Relaxed structures: Pnma SrCO3(001) on P4bm Ba2TiSi2O8(110)

2 cells of SrCO3(001) on 1 of Ba2TiSi2O8(110), with [010] along [001]; the film is strained by +2.0% and +1.0% in the plane and −1.2% along its normal. The learned potential PET-MAD placed the film on the substrate, for up to three pairs of terminations. DFT then relaxed up to 6 Å on each side of the interface, with the rest of the substrate held and the rest of the film rigid, and the same atoms of each slab alone.

The interface (12 Ba, 20 C, 108 O, 12 Si, 20 Sr and 6 Ti atoms), relaxed in r2SCAN+rVV10:
178
Lattice="5.1564 0 0 0 12.0694 0 0 0 51.84" pbc="T T F"
O 1.214 6.59 6.593
Ti 2.772 6.101 6.997
O 2.907 4.425 7.494
O 2.868 1.659 7.888
Ba 0.213 9.157 7.886
Si 2.338 3.06 8.339
O 3.31 7.194 8.392
O 3.54 10.735 8.408
O 0.78 3.306 8.496
Ba 4.92 1.054 9.355
O 1.01 7.575 9.737
O 1.158 10.651 9.695
O 3.107 3.345 9.835
Si 2.758 10.568 9.791
Si 2.593 7.548 9.871
Ba 0.072 5.062 10.186
O 3.171 9.005 10.291
O 3.164 6.544 10.975
O 3.374 11.372 11.064
O 1.032 2.993 11.444
Si 2.618 3.03 11.386
Ba 0.12 9.406 11.925
O 3.32 1.706 12.003
O 3.302 4.273 12.199
O 1.063 0 12.828
Ti 2.764 0 12.828
O 1.063 6.035 12.828
Ti 2.764 6.035 12.828
O 3.326 7.75 13.611
O 3.326 10.354 13.611
Ba 5.144 3.017 13.755
O 1.052 9.052 14.327
Si 2.644 9.052 14.3
O 3.326 0.783 14.543
O 3.326 5.252 14.543
O 1.052 1.499 15.845
Si 2.644 1.472 15.845
O 3.251 3.017 15.845
O 1.052 4.535 15.845
Si 2.644 4.563 15.845
Ba 5.144 6.962 15.845
O 3.251 9.052 15.845
Ba 5.144 11.142 15.845
O 3.326 0.783 17.148
O 3.326 5.252 17.148
O 1.052 9.052 17.363
Si 2.644 9.052 17.391
Ba 5.144 3.017 17.936
O 3.326 7.75 18.08
O 3.326 10.354 18.08
O 1.063 0 18.863
Ti 2.764 0 18.863
O 1.063 6.035 18.863
Ti 2.764 6.035 18.863
O 3.322 1.749 19.512
O 3.335 4.317 19.604
Ba 0.076 9.267 19.781
O 1.065 3.016 20.336
Si 2.655 3.005 20.272
O 3.231 6.667 20.683
O 3.277 11.495 20.683
O 3.169 9.114 21.463
Ba 0.063 5.136 21.678
O 3.284 2.925 21.787
O 0.965 7.637 21.773
Si 2.558 7.63 21.787
Ba 0.006 0.991 21.931
Si 2.677 10.634 21.942
O 1.077 10.649 22.022
O 3.141 7.317 23.29
O 3.414 10.971 23.331
O 1.186 3.019 23.449
Si 2.776 3.094 23.361
O 3.342 4.63 23.648
Ba 0.056 8.965 23.979
O 3.644 2.01 24.15
O 0.868 6.007 24.397
Ti 2.547 6.077 24.608
Sr 2.979 0.038 25.456
Sr 0.011 3.632 25.546
O 0.529 11.121 25.608
O 2.726 4.682 26.053
O 3.093 7.407 26.066
O 1.071 8.229 26.584
O 1.521 1.962 26.765
C 2.257 7.956 26.934
C 0.405 11.113 26.9
O 3.742 2.027 26.966
C 2.553 4.985 27.314
O 4.38 11.125 27.419
C 2.573 2.039 27.502
O 1.449 11.216 27.648
O 1.368 5.092 27.765
O 3.586 5.092 28.04
O 2.675 8.141 28.137
Sr 5.022 7.064 28.535
Sr 0.035 1.146 28.752
O 2.47 2.036 28.785
Sr 2.528 10.2 29.77
O 5.092 3.251 30.032
O 5.093 9.193 30.011
Sr 2.498 4.181 30.111
O 1.055 0.12 30.82
O 3.971 0.124 30.82
O 1.055 6.154 30.82
O 3.971 6.159 30.82
C 5.093 3.131 31.302
C 5.093 9.166 31.302
C 5.091 0.114 31.472
C 5.091 6.148 31.472
O 1.057 3.137 31.954
O 3.973 3.138 31.955
O 1.057 9.172 31.954
O 3.973 9.173 31.955
O 5.092 0.166 32.759
Sr 2.513 1.139 32.759
O 5.092 6.2 32.759
Sr 2.513 7.173 32.759
Sr 5.094 4.056 34.169
O 2.514 5.03 34.169
Sr 5.094 10.091 34.169
O 2.514 11.064 34.169
O 1.395 2.056 34.97
O 3.635 2.061 34.971
O 1.395 8.091 34.97
O 3.635 8.096 34.971
C 2.514 5.084 35.456
C 2.514 11.119 35.456
C 2.515 2.067 35.624
C 2.515 8.101 35.624
O 1.394 5.076 36.109
O 3.634 5.079 36.108
O 1.394 11.111 36.109
O 3.634 11.114 36.108
Sr 5.094 1.042 36.911
O 2.514 2.015 36.911
Sr 5.094 7.077 36.911
O 2.514 8.05 36.911
O 5.094 3.185 38.32
Sr 2.514 4.16 38.321
O 5.094 9.22 38.32
Sr 2.514 10.195 38.321
O 1.055 0.12 39.125
O 3.971 0.124 39.126
O 1.055 6.154 39.125
O 3.971 6.159 39.126
C 5.093 3.131 39.607
C 5.093 9.166 39.607
C 5.091 0.114 39.777
C 5.091 6.148 39.777
O 1.057 3.137 40.259
O 3.973 3.138 40.26
O 1.057 9.172 40.259
O 3.973 9.173 40.26
O 5.092 0.19 41.058
Sr 2.514 1.148 41.059
O 5.092 6.225 41.058
Sr 2.514 7.183 41.059
Sr 5.094 4.077 42.448
O 2.511 5.019 42.443
Sr 5.094 10.112 42.448
O 2.511 11.054 42.443
O 1.406 2.119 43.317
O 3.628 2.122 43.321
O 1.406 8.153 43.317
O 3.628 8.156 43.321
C 2.514 5.114 43.734
C 2.514 11.149 43.734
C 2.516 2.052 43.988
C 2.516 8.086 43.988
O 1.391 5.143 44.358
O 3.64 5.15 44.352
O 1.391 11.177 44.358
O 3.64 11.185 44.352
Sr 5.097 0.966 44.954
Sr 5.097 7.001 44.954
O 2.514 1.836 45.239
O 2.514 7.87 45.239

The strained slab of Pnma SrCO3(001) alone (20 C, 60 O and 20 Sr atoms), relaxed in r2SCAN+rVV10:
100
Lattice="5.1564 0 0 0 12.0694 0 0 0 33.6" pbc="T T F"
O 2.501 4.85 7.106
O 2.502 10.885 7.106
Sr 5.08 3.973 7.369
Sr 5.08 10.008 7.369
O 1.376 2.116 7.988
O 3.627 2.117 7.99
O 1.376 8.151 7.989
O 3.627 8.152 7.99
C 2.502 5.055 8.359
C 2.502 11.089 8.36
C 2.501 2.08 8.608
C 2.501 8.115 8.608
O 1.388 5.117 9.028
O 3.615 5.117 9.028
O 1.388 11.152 9.028
O 3.615 11.152 9.027
Sr 5.08 1.044 9.887
O 2.501 1.979 9.901
Sr 5.08 7.078 9.887
O 2.5 8.014 9.901
O 5.079 3.19 11.281
Sr 2.501 4.15 11.268
O 5.079 9.225 11.281
Sr 2.501 10.184 11.268
O 1.041 0.102 12.08
O 3.958 0.106 12.081
O 1.041 6.136 12.08
O 3.958 6.141 12.081
C 5.079 3.113 12.562
C 5.079 9.148 12.562
C 5.078 0.096 12.732
C 5.078 6.131 12.732
O 1.043 3.119 13.215
O 3.96 3.12 13.215
O 1.043 9.154 13.215
O 3.96 9.155 13.215
O 5.079 0.148 14.019
Sr 2.499 1.121 14.019
O 5.079 6.183 14.019
Sr 2.499 7.156 14.019
Sr 5.08 4.039 15.429
O 2.5 5.012 15.429
Sr 5.08 10.073 15.429
O 2.5 11.047 15.429
O 1.381 2.038 16.23
O 3.621 2.044 16.232
O 1.381 8.073 16.23
O 3.621 8.078 16.232
C 2.5 5.067 16.716
C 2.5 11.101 16.716
C 2.501 2.049 16.884
C 2.501 8.084 16.884
O 1.38 5.059 17.369
O 3.62 5.062 17.368
O 1.38 11.093 17.369
O 3.62 11.096 17.368
Sr 5.08 1.024 18.171
O 2.501 1.998 18.172
Sr 5.08 7.059 18.171
O 2.501 8.032 18.172
O 5.08 3.168 19.58
Sr 2.5 4.142 19.582
O 5.08 9.202 19.58
Sr 2.5 10.177 19.582
O 1.041 0.102 20.385
O 3.958 0.106 20.386
O 1.041 6.136 20.385
O 3.958 6.141 20.386
C 5.079 3.113 20.867
C 5.079 9.148 20.867
C 5.078 0.096 21.037
C 5.078 6.131 21.037
O 1.043 3.119 21.52
O 3.96 3.12 21.52
O 1.043 9.154 21.52
O 3.96 9.155 21.52
O 5.078 0.172 22.318
Sr 2.5 1.131 22.319
O 5.078 6.207 22.318
Sr 2.5 7.165 22.319
Sr 5.08 4.059 23.708
O 2.498 5.002 23.703
Sr 5.08 10.094 23.708
O 2.498 11.036 23.703
O 1.393 2.101 24.577
O 3.614 2.104 24.581
O 1.393 8.136 24.577
O 3.614 8.139 24.581
C 2.5 5.096 24.994
C 2.5 11.131 24.994
C 2.503 2.034 25.248
C 2.503 8.069 25.248
O 1.378 5.125 25.618
O 3.626 5.133 25.612
O 1.378 11.16 25.618
O 3.626 11.167 25.612
Sr 5.084 0.949 26.214
Sr 5.084 6.983 26.214
O 2.501 1.818 26.499
O 2.501 7.853 26.499
